Relaxed structures: P212121 Ag2SiO3(001) on P63mc CdSe(10-10)

1 cell of Ag2SiO3(001) on 1 of CdSe(10-10), with [100] along [1-210]; the film is strained by +0.7% and −4.9% in the plane and +3.5% along its normal. The learned potential PET-MAD placed the film on the substrate, for up to three pairs of terminations. DFT then relaxed up to 6 Å on each side of the interface, with the rest of the substrate held and the rest of the film rigid, and the same atoms of each slab alone.

The interface (20 Ag, 12 Cd, 30 O, 12 Se and 10 Si atoms), relaxed in r2SCAN+rVV10:
84
Lattice="4.3285 0 0 0 7.0487 0 0 0 61.44" pbc="T T F"
Se 2.163 4.154 6.905
Cd 2.167 6.536 7.742
Cd 0 3.524 8.253
Se 0.001 0.805 8.373
Se 4.328 4.354 10.807
Cd 0.001 7.003 10.893
Se 2.164 0.87 12.085
Cd 2.164 3.523 12.085
Se 2.164 4.394 14.584
Cd 2.164 7.047 14.584
Se 0 0.87 15.834
Cd 0 3.523 15.834
Se 0 4.394 18.332
Cd 0 7.047 18.332
Se 2.164 0.87 19.582
Cd 2.164 3.523 19.582
Se 2.164 4.394 22.081
Cd 2.164 7.047 22.081
Se 4.317 0.877 23.329
Cd 0.002 3.535 23.329
Se 0.061 4.373 25.817
Cd 4.052 7.026 25.776
Cd 2.217 3.502 27.137
Se 1.945 0.847 27.169
Ag 0.212 6.198 28.458
O 2.972 4.521 28.871
Ag 2.589 0.848 29.641
Si 2.295 4.267 30.318
O 1.655 2.815 30.485
O 1.2 5.505 30.507
O 3.727 0.196 31.393
O 3.362 4.563 31.545
Si 0.084 5.826 31.68
Ag 0.359 2.327 32.145
O 0.799 5.743 33.132
Ag 2.184 0.461 33.345
Ag 2.035 3.965 33.794
O 3.438 2.216 33.997
Ag 3.905 5.881 34.933
Si 4.1 2.317 35.478
O 0.83 1.061 35.623
O 0.452 3.736 35.727
O 2.612 6.396 36.561
O 2.994 2.022 36.661
Si 1.935 0.767 36.808
Ag 1.736 4.258 37.359
O 1.259 0.882 38.284
Ag 4.229 6.165 38.481
Ag 0.037 2.636 38.962
O 3.011 4.41 39.154
Ag 2.527 0.734 40.085
Si 2.336 4.295 40.63
O 1.277 5.551 40.78
O 1.653 2.877 40.875
O 3.819 0.214 41.715
O 3.44 4.586 41.816
Si 0.169 5.843 41.963
Ag 0.367 2.357 42.509
O 0.844 5.73 43.439
Ag 2.206 0.453 43.621
Ag 2.062 3.975 44.122
O 3.424 2.206 44.305
Ag 3.905 5.881 45.236
Si 4.1 2.317 45.781
O 0.83 1.061 45.925
O 0.452 3.736 46.029
O 2.612 6.396 46.864
O 2.994 2.022 46.964
Si 1.935 0.767 47.111
Ag 1.736 4.258 47.662
O 1.243 0.881 48.568
Ag 4.275 6.183 48.878
Ag 4.189 2.677 49.185
O 2.882 4.628 49.518
Ag 2.433 0.569 50.431
O 1.553 2.871 50.909
Si 2.24 4.301 50.983
O 1.2 5.504 51.411
Ag 0.249 1.652 51.953
O 3.38 4.303 52.154
O 3.492 6.971 52.303
Si 0 5.604 52.535
O 0.4 5.462 54.093
Ag 2.499 5.562 54.529

The strained slab of P212121 Ag2SiO3(001) alone (20 Ag, 30 O and 10 Si atoms), relaxed in r2SCAN+rVV10:
60
Lattice="4.3285 0 0 0 7.0487 0 0 0 40.32" pbc="T T F"
Ag 0.331 4.609 6.91
O 2.563 4.697 7.376
Si 2.149 4.532 8.925
O 1.311 3.161 9.143
O 1.194 5.828 9.312
Ag 2.388 1.428 9.505
O 3.343 4.629 10.058
Si 0.052 5.833 10.479
O 3.696 0.219 10.55
Ag 0.262 2.51 11.02
O 0.704 5.51 11.941
Ag 2.006 0.408 12.283
Ag 2.092 3.956 12.585
O 3.389 2.208 12.884
Ag 3.893 5.881 13.798
Si 4.087 2.318 14.343
O 0.817 1.061 14.488
O 0.44 3.736 14.591
O 2.599 6.396 15.426
O 2.981 2.023 15.526
Si 1.922 0.768 15.673
Ag 1.723 4.258 16.224
O 1.246 0.883 17.149
Ag 4.216 6.166 17.346
Ag 0.025 2.637 17.826
O 2.998 4.411 18.019
Ag 2.514 0.735 18.95
Si 2.323 4.296 19.495
O 1.264 5.552 19.645
O 1.64 2.878 19.74
O 3.807 0.215 20.579
O 3.427 4.587 20.681
Si 0.156 5.844 20.828
Ag 0.354 2.358 21.373
O 0.831 5.731 22.303
Ag 2.193 0.453 22.486
Ag 2.049 3.975 22.987
O 3.412 2.206 23.17
Ag 3.893 5.881 24.101
Si 4.087 2.318 24.645
O 0.817 1.061 24.79
O 0.44 3.736 24.894
O 2.599 6.396 25.728
O 2.981 2.023 25.829
Si 1.922 0.768 25.976
Ag 1.723 4.258 26.527
O 1.23 0.882 27.432
Ag 4.262 6.183 27.743
Ag 4.177 2.678 28.05
O 2.869 4.628 28.383
Ag 2.42 0.569 29.296
O 1.54 2.871 29.774
Si 2.227 4.301 29.848
O 1.188 5.505 30.276
Ag 0.237 1.652 30.818
O 3.367 4.303 31.019
O 3.479 6.972 31.168
Si 4.316 5.604 31.4
O 0.387 5.463 32.958
Ag 2.487 5.563 33.394
